Relaxed structures: In0.625Al0.375As/In0.125Ga0.875As0.125Sb0.875 on InP(001)

Each layer is strained to the substrate's lattice, and an alloy is one quasirandom cell.

A superlattice of the two layers (Al7As27Ga21In20Sb21), relaxed in r2SCAN:
96
Lattice="8.3226 0 0 0 8.3226 0 0 0 36.8134" pbc="T T T"
In 0.008 0.028 0.726
In 4.159 0.008 0.746
In 0.042 4.134 0.672
Al 4.127 4.149 0.743
As 6.156 4.148 2.109
As 2.177 4.149 2.204
As 2.077 0.007 2.313
As 6.252 0.01 2.281
In 2.119 2.11 3.846
In 6.21 2.132 3.776
In 2.113 6.208 3.827
In 6.214 6.19 3.754
As 8.295 2.195 5.33
As 8.294 6.126 5.319
As 4.197 2.084 5.439
As 4.197 6.237 5.421
Al 4.199 4.165 6.763
Al 8.279 4.163 6.764
Al 4.205 8.318 6.764
In 8.268 8.319 6.762
As 2.079 4.163 8.008
As 2.185 8.32 8.118
As 6.236 4.163 8.194
As 6.124 8.32 8.305
In 2.118 2.118 9.622
Al 6.208 2.112 9.615
In 2.116 6.203 9.626
Al 6.21 6.21 9.617
As 8.219 2.085 11.005
As 8.219 6.237 11.01
As 4.272 2.191 11.12
As 4.272 6.13 11.12
In 8.279 0.001 12.573
Al 4.209 4.162 12.577
In 8.265 4.159 12.592
In 4.199 8.32 12.569
As 2.191 4.161 13.961
As 2.08 0 14.085
As 6.117 4.161 14.102
As 6.237 8.32 14.18
In 2.128 2.124 15.6
In 2.121 6.199 15.602
In 6.189 2.097 15.702
In 6.193 6.223 15.708
As 0.029 2.18 17.145
As 0.031 6.144 17.162
As 4.121 2.064 17.298
As 4.117 6.261 17.306
In 0.089 0.008 18.613
Ga 0.009 4.154 18.576
Ga 4.144 4.159 18.617
Ga 4.074 0.005 18.7
As 2.148 0.019 20.221
Sb 6.181 0.007 20.237
Sb 2.064 4.145 20.167
Sb 6.252 4.156 20.157
Ga 2.091 6.327 21.614
Ga 2.08 1.997 21.689
Ga 6.238 6.223 21.746
Ga 6.251 2.101 21.77
Sb 4.118 6.248 23.24
Sb 0.048 6.258 23.235
Sb 0.024 2.064 23.33
Sb 4.143 2.075 23.287
Ga 4.118 4.18 24.805
Ga 4.138 8.304 24.83
Ga 0.047 4.208 24.852
Ga 0.023 8.273 24.876
Sb 6.212 4.271 26.341
Sb 2.116 4.189 26.45
Sb 6.219 8.212 26.367
Sb 2.103 8.301 26.459
Ga 2.107 2.091 27.977
In 6.227 2.08 27.989
Ga 2.188 6.238 28.069
Ga 6.121 6.243 28.069
Sb 8.322 6.202 29.506
Sb 0.103 2.132 29.606
As 4.142 6.264 29.577
Sb 4.067 2.058 29.668
Ga 4.144 4.281 31.043
Ga 0.019 4.2 31.142
Ga 4.073 8.206 31.146
In 0.107 8.293 31.294
Sb 6.215 4.187 32.641
Sb 2.113 4.208 32.672
As 2.234 8.275 32.785
Sb 6.113 8.293 32.776
Ga 2.159 2.013 34.143
Ga 6.171 2.117 34.242
Ga 2.139 6.306 34.238
Ga 6.204 6.199 34.303
Sb 0.03 2.055 35.661
Sb 0.028 6.267 35.749
Sb 4.131 2.163 35.849
Sb 4.147 6.155 35.886
